Relaxed structures from a DFT study of F on O's site in amorphous In-Zn oxide (In:Zn = 1:5)

They can include metastable forms and reference structures, such as a clean host or a free molecule. Learned potentials proposed many of the starting structures, and made any amorphous part.

A periodic cell (In12O78Zn60), relaxed in r2SCAN:
150
Lattice="12.3083 0 0 0 12.3083 0 0 0 12.3083" pbc="T T T"
Zn 7.365 6.779 0.111
Zn 6.716 0.125 0.226
Zn 10.726 7.624 0.226
O 0.205 8.516 0.189
O 0.582 0.378 0.282
Zn 8.727 9.758 0.303
O 10.111 5.765 0.421
Zn 6.34 3.517 0.458
O 1.243 5.049 0.528
Zn 9.341 2.051 0.573
Zn 11.298 11.847 1.032
O 2.838 7.663 1.178
O 5.266 11.687 1.313
O 3.163 1.559 1.396
O 4.814 4.542 1.372
In 11.729 4.693 1.387
O 7.894 3.047 1.507
O 8.049 11.148 1.526
O 9.563 8.441 1.647
Zn 4.746 7.89 1.703
In 1.53 9.504 1.681
In 2.851 5.639 1.78
O 10.261 0.911 1.934
Zn 8.739 4.79 1.882
Zn 1.551 0.666 1.979
O 7.494 6.23 1.996
O 12.096 10.557 2.301
Zn 3.924 3.047 2.402
Zn 6.469 10.52 2.358
O 10.282 3.904 2.707
O 2.556 11.261 2.701
O 6.115 8.701 2.789
Zn 10.489 9.583 2.762
Zn 5.839 5.446 2.895
Zn 8.013 7.865 2.869
Zn 8.947 12.156 2.933
In 4.305 0.109 3.036
O 2.474 4.086 3.066
O 4.279 6.577 3.198
O 5.28 1.975 3.307
Zn 11.007 2.081 3.275
Zn 7.2 2.553 3.298
O 12.126 5.657 3.424
O 0.441 1.122 3.553
O 1.592 8.586 3.557
O 6.766 4.284 4.048
Zn 11.998 11.598 3.975
O 10.123 10.982 4.08
O 5.762 11.184 4.135
O 8.179 1.11 4.206
Zn 0.24 7.381 4.255
Zn 1.258 4.627 4.397
Zn 3.101 7.46 4.43
Zn 2.326 10.275 4.422
Zn 10.586 4.73 4.46
O 8.545 8.387 4.59
Zn 5.536 9.217 4.635
O 3.465 0.817 5.035
Zn 4.824 2.385 5.148
O 10.757 2.723 5.093
O 1.743 6.347 5.334
O 3.662 9.169 5.267
Zn 7.001 12.203 5.261
O 11.563 8.605 5.446
O 1.02 11.349 5.373
In 1.483 1.173 5.458
Zn 9.085 1.992 5.744
O 1.349 3.328 5.831
In 9.656 9.755 5.761
Zn 6.481 4.418 5.908
O 9.964 5.735 5.912
Zn 7.874 7.442 6.107
O 5.994 1.218 6.298
O 6.03 8.383 6.331
O 4.552 3.845 6.376
O 7.967 10.937 6.44
Zn 11.889 2.756 6.643
O 7.954 3.318 6.619
Zn 0.266 9.96 6.564
Zn 4.341 0.223 6.677
Zn 10.883 7.231 6.717
Zn 2.78 4.645 6.804
O 7.097 5.91 6.995
Zn 1.697 7.249 7.062
Zn 3.731 9.386 7.222
O 11.015 10.912 7.242
Zn 6.492 10.014 7.319
O 3.51 6.459 7.421
O 9.314 8.254 7.357
O 0.608 1.214 7.484
Zn 5.461 6.86 7.497
O 1.749 9.157 7.509
O 9.132 1.148 7.561
In 9.007 4.845 7.551
O 4.74 10.984 7.709
Zn 7.196 1.802 7.77
O 0.014 6.69 7.885
Zn 9.234 11.591 7.864
O 10.81 3.667 7.963
Zn 4.745 2.985 8.145
O 3.633 1.434 8.226
Zn 0.012 4.784 8.328
O 1.845 4.162 8.526
Zn 12.007 12.062 8.526
Zn 1.865 2.153 8.722
Zn 10.043 2.128 8.988
O 6.325 3.355 9.036
O 6.956 9.147 8.978
O 6.556 0.515 9.238
Zn 4.659 0.024 9.327
Zn 3.492 6.826 9.325
O 8.839 5.931 9.4
O 3.796 8.833 9.397
Zn 2.1 9.654 9.39
O 5.462 6.539 9.542
In 8.909 8.361 9.452
Zn 6.947 5.113 9.639
O 9.056 10.721 9.573
Zn 12.191 7.031 9.824
Zn 7.162 11.07 9.817
O 0.664 10.785 9.884
O 11.147 0.841 9.969
O 8.843 3.141 10.094
O 11.914 5.11 10.28
O 1.848 6.791 10.328
Zn 7.153 2.083 10.447
O 10.777 8.129 10.469
In 5.698 8.56 10.533
O 1.594 2.39 10.7
In 1.646 4.584 10.782
Zn 9.699 12.091 10.826
O 3.474 0.094 10.876
In 9.945 4.674 10.897
O 3.68 4.179 11.103
Zn 11.737 9.758 11.07
O 5.9 10.585 11.218
Zn 1.676 11.726 11.327
Zn 12.158 1.836 11.417
O 7.987 8.341 11.46
O 6.932 5.024 11.622
Zn 4.952 5.504 11.6
O 8.313 0.841 11.686
In 3.597 2.084 11.684
Zn 2.036 8.002 11.777
O 5.719 1.906 11.883
O 2.513 10.037 12.121
O 10.39 10.738 12.061
Zn 4.227 10.989 12.136
O 5.348 7.341 12.235
O 10.953 3.111 12.279
